Relaxed surfaces of BiF3 (Pnma)

Miller indices refer to the conventional cell with roughly a = 6.6 Å, b = 7.0 Å, c = 4.8 Å. A slab's termination, or an adsorbate's site, needn't be the most stable one. Unless it was free, the lattice is the bulk crystal's, which may come from another functional.

A (010) slab (8 Bi and 24 F atoms), relaxed in r2SCAN:
32
Lattice="4.8107 0 0 0 6.5526 0 0 0 27.7252" pbc="T T F"
F 1.704 1.023 7.261
F 0.702 4.299 7.261
F 4.17 0.208 8.421
F 3.046 3.485 8.421
Bi 0.225 2.597 8.518
Bi 2.18 5.873 8.518
F 1.706 1.037 9.913
F 0.699 4.314 9.913
F 4.127 2.252 10.729
F 3.089 5.529 10.729
Bi 2.591 0.869 12.097
F 1.788 3.031 12.097
Bi 4.625 4.145 12.097
F 0.617 6.308 12.097
F 4.143 2.211 13.441
F 3.073 5.488 13.441
F 1.738 1.065 14.285
F 0.668 4.341 14.285
F 4.194 0.245 15.628
Bi 0.186 2.408 15.629
F 3.022 3.521 15.628
Bi 2.219 5.684 15.629
F 1.722 1.024 16.997
F 0.684 4.3 16.997
F 4.112 2.239 17.812
F 3.104 5.515 17.812
Bi 2.63 0.679 19.207
Bi 4.586 3.956 19.207
F 1.765 3.068 19.305
F 0.641 6.344 19.305
F 4.109 2.254 20.464
F 3.107 5.53 20.464

A (011) slab (12 Bi and 36 F atoms), relaxed in r2SCAN:
48
Lattice="6.5526 0 0 0 8.5363 0 0 0 25.7377" pbc="T T F"
F 4.7 2.28 6.981
F 5.129 6.549 6.981
Bi 5.579 0.477 7.738
Bi 4.25 4.745 7.738
F 0.885 1.751 8.025
F 2.391 6.02 8.025
F 6.257 4.205 8.435
F 3.571 8.473 8.435
F 2.951 3.484 9.226
F 0.326 7.752 9.226
F 5.396 1.538 9.604
F 4.433 5.806 9.604
Bi 0.921 2.999 9.923
Bi 2.355 7.267 9.923
F 2.194 1.012 10.515
F 1.083 5.28 10.515
F 5.466 3.755 11.216
F 4.363 8.023 11.216
Bi 4.146 1.754 11.764
Bi 5.683 6.023 11.764
F 2.235 3.201 12.03
F 1.041 7.469 12.03
F 6.285 1.307 12.391
F 3.544 5.575 12.391
F 3.009 0.654 13.347
F 0.267 4.922 13.347
F 4.317 3.028 13.707
F 5.512 7.296 13.707
Bi 0.87 0.206 13.974
Bi 2.406 4.474 13.974
F 1.087 2.473 14.522
F 2.19 6.741 14.522
F 5.47 0.948 15.223
F 4.359 5.216 15.223
Bi 5.632 3.229 15.814
Bi 4.197 7.497 15.814
F 2.12 0.423 16.134
F 1.157 4.691 16.134
F 3.602 2.744 16.512
F 6.227 7.013 16.512
F 0.295 2.023 17.303
F 2.981 6.291 17.303
F 4.161 0.209 17.712
F 5.667 4.477 17.712
Bi 2.302 1.483 18
Bi 0.974 5.751 18
F 1.853 3.948 18.757
F 1.423 8.216 18.757

A (021) slab (16 Bi and 48 F atoms), relaxed in r2SCAN:
64
Lattice="6.5526 0 0 0 11.9289 0 0 0 26.0381" pbc="T T F"
F 4.64 1.373 7.255
Bi 5.616 11.391 7.339
F 3.61 10.493 7.678
F 0.819 0.612 7.947
F 4.381 7.868 8.082
F 0.37 9.792 8.221
F 0.853 7.171 8.511
F 5.208 5.329 8.686
Bi 4.17 3.322 8.769
Bi 2.435 8.936 8.982
F 6.217 2.673 9.248
F 2.328 4.383 9.431
F 5.375 11.744 9.399
F 3.057 1.685 9.784
Bi 5.627 7.177 9.755
F 2.226 10.913 10.092
Bi 0.873 1.112 10.287
F 4.289 9.33 10.298
F 3.274 6.784 10.388
F 4.425 3.855 10.835
F 1.108 8.552 10.838
F 0.296 5.622 11.064
F 1.122 2.985 11.528
F 5.56 1.365 11.639
Bi 2.33 5.131 11.618
Bi 4.136 11.278 11.551
F 6.281 10.647 11.909
F 2.182 0.572 12.269
F 5.578 7.856 12.446
F 3.049 9.744 12.703
Bi 5.722 3.472 12.987
F 2.13 7.048 12.959
F 4.422 5.458 13.08
Bi 0.831 9.034 13.051
F 3.503 2.762 13.335
F 0.975 4.65 13.592
F 4.371 0.005 13.77
F 0.271 1.858 14.129
Bi 4.222 7.375 14.42
F 0.993 11.14 14.4
Bi 2.416 1.228 14.488
F 5.431 9.52 14.511
F 6.257 6.884 14.974
F 5.444 3.954 15.2
F 2.128 8.651 15.204
F 2.264 3.176 15.74
F 3.279 5.722 15.651
Bi 5.679 11.394 15.752
F 4.327 1.592 15.946
Bi 0.926 5.329 16.283
F 3.496 10.821 16.254
F 1.178 0.762 16.639
F 4.225 8.123 16.607
F 0.336 9.833 16.79
Bi 4.117 3.57 17.056
Bi 2.382 9.183 17.27
F 1.344 7.176 17.352
F 5.7 5.335 17.527
F 6.183 2.713 17.817
F 2.172 4.638 17.957
F 5.734 11.894 18.092
F 2.943 2.013 18.36
Bi 0.937 1.114 18.699
F 1.913 11.133 18.784

A (001) slab (12 Bi and 36 F atoms), relaxed in r2SCAN:
48
Lattice="6.5526 0 0 0 7.0517 0 0 0 27.8386" pbc="T T F"
F 2.395 3.831 7.115
F 2.395 6.746 7.115
F 0.169 1.763 7.663
Bi 3.993 5.289 7.734
Bi 2.204 1.763 8.21
F 4.412 0.379 8.556
F 4.412 3.147 8.556
F 6.192 5.289 8.644
F 3.006 5.289 9.562
F 1.142 0.402 9.679
F 1.142 3.124 9.679
Bi 5.577 1.763 9.977
Bi 0.731 5.289 10.525
F 3.462 1.763 10.768
F 5.463 3.946 10.984
F 5.463 6.632 10.984
F 0.302 1.763 12.068
F 2.271 3.965 12.056
F 2.271 6.612 12.056
Bi 4.133 5.289 12.612
Bi 2.324 1.763 12.868
F 6.396 5.289 13.233
F 4.4 0.419 13.433
F 4.4 3.107 13.433
F 1.123 0.419 14.406
F 1.123 3.107 14.406
F 3.12 5.289 14.606
Bi 5.6 1.763 14.97
Bi 0.857 5.289 15.226
F 3.578 1.763 15.771
F 5.547 3.965 15.782
F 5.547 6.612 15.782
F 2.186 3.946 16.855
F 2.186 6.632 16.855
F 0.185 1.763 17.071
Bi 4.007 5.289 17.313
Bi 2.3 1.763 17.862
F 4.419 0.402 18.159
F 4.419 3.124 18.159
F 6.282 5.289 18.277
F 2.916 5.289 19.195
F 1.135 0.379 19.282
F 1.135 3.147 19.282
Bi 5.481 1.763 19.629
Bi 0.717 5.289 20.104
F 3.445 1.763 20.175
F 5.671 3.831 20.724
F 5.671 6.746 20.724

A (121) slab (20 Bi and 60 F atoms), relaxed in r2SCAN:
80
Lattice="8.1289 0 0 -2.435 10.4822 0 0 0 27.0491" pbc="T T F"
F -0.121 4.805 6.746
F 3.211 9.412 7.02
F 3.713 5.328 7.185
F 0.241 8.91 7.417
F 6.18 7.262 7.531
Bi 6.139 5.156 7.861
F 3.084 2.798 8.147
Bi 1.931 4.682 8.129
F 7.55 0.924 8.588
Bi 2.008 9.169 8.647
Bi -1.842 9.352 8.649
F 2.148 6.864 8.872
F 2.435 0.288 9.209
F 6.122 3.287 9.234
F -0.274 5.441 9.26
F 4.297 8.493 9.45
F 5.039 0.812 9.756
F 5.409 5.974 9.819
F 0.975 2.727 9.913
F -0.609 8.102 9.935
F 3.03 4.607 10.016
Bi 3.187 2.052 10.384
Bi 7.118 1.846 10.531
F -2.13 10.238 10.736
Bi 3.525 6.751 11.152
F 2.202 8.656 11.171
Bi -0.81 6.35 11.456
F -0.643 3.972 11.732
F 1.339 5.981 11.708
F 3.01 0.412 11.946
F 5.078 2.49 11.867
F 5.396 7.811 11.925
F 4.755 5.215 12.384
F 2.591 3.172 12.464
F -0.197 8.243 12.642
F 0.358 1.617 12.729
F 3.892 10.248 12.689
Bi -2.053 9.74 13.191
F 3.122 7.453 13.321
Bi 1.804 9.581 13.3
Bi 0.631 3.656 13.749
F -0.687 5.784 13.728
Bi 4.488 3.497 13.858
F 4.512 1.138 14.32
F 6.672 2.989 14.36
F 2.632 4.994 14.407
F -0.156 10.065 14.585
F 5.809 8.022 14.665
F 1.86 2.342 15.103
F 5.168 5.426 15.125
F 7.92 0.265 15.182
F 1.096 7.256 15.341
F 3.078 9.265 15.317
Bi 3.245 6.887 15.593
F 0.233 4.581 15.878
Bi -1.09 6.486 15.897
F 4.565 2.999 16.313
Bi 5.881 0.909 16.518
Bi 1.683 0.702 16.665
F -0.595 8.63 17.033
F 3.895 0.028 17.137
F 3.044 5.135 17.114
F 5.155 7.263 17.23
F -0.169 1.943 17.293
F 6.267 4.744 17.599
F 2.435 2.467 17.84
F 2.709 7.796 17.789
F 4.442 9.95 17.815
F 0.287 6.373 18.177
Bi 4.277 3.885 18.4
Bi 0.427 4.068 18.402
F 5.449 1.83 18.461
Bi 0.504 8.555 18.92
F -0.649 10.439 18.902
Bi 4.425 8.081 19.188
F 4.384 5.975 19.518
F 2.193 4.327 19.632
F -1.278 7.909 19.864
F -0.776 3.825 20.029
F 2.556 8.432 20.303

A (101) slab (12 Bi and 36 F atoms), relaxed in r2SCAN:
48
Lattice="7.0517 0 0 0 8.1289 0 0 0 25.4179" pbc="T T F"
F 5.289 3.263 7.236
F 3.856 0.497 7.645
F 6.722 0.497 7.645
F 1.763 6.976 7.674
Bi 1.763 4.802 8.182
F 3.904 5.508 8.493
F 6.674 5.508 8.493
Bi 1.763 0.817 8.588
F 0.456 3.019 8.875
F 3.069 3.019 8.875
Bi 5.289 7.639 8.998
Bi 5.289 3.687 9.219
F 5.289 1.466 9.964
F 0.455 7.882 10.029
F 3.071 7.882 10.029
F 1.763 5.138 10.224
F 5.289 6.258 11.049
F 1.763 1.776 11.382
F 3.965 3.446 11.563
F 6.612 3.446 11.563
Bi 1.763 7.706 12.219
Bi 1.763 3.744 12.372
F 3.953 0.256 12.656
F 6.624 0.256 12.656
F 0.428 5.85 12.762
F 3.098 5.85 12.762
Bi 5.289 2.362 13.045
Bi 5.289 6.529 13.199
F 0.439 2.66 13.855
F 3.086 2.66 13.855
F 5.289 4.33 14.036
F 1.763 7.977 14.369
F 5.289 0.968 15.194
F 3.981 6.353 15.389
F 6.596 6.353 15.389
F 1.763 4.64 15.454
Bi 1.763 2.419 16.198
Bi 1.763 6.595 16.42
F 3.982 3.087 16.543
F 6.595 3.087 16.543
Bi 5.289 5.289 16.83
F 0.378 0.598 16.925
F 3.148 0.598 16.925
Bi 5.289 1.304 17.236
F 5.289 7.258 17.744
F 0.33 5.609 17.773
F 3.196 5.609 17.773
F 1.763 2.843 18.182
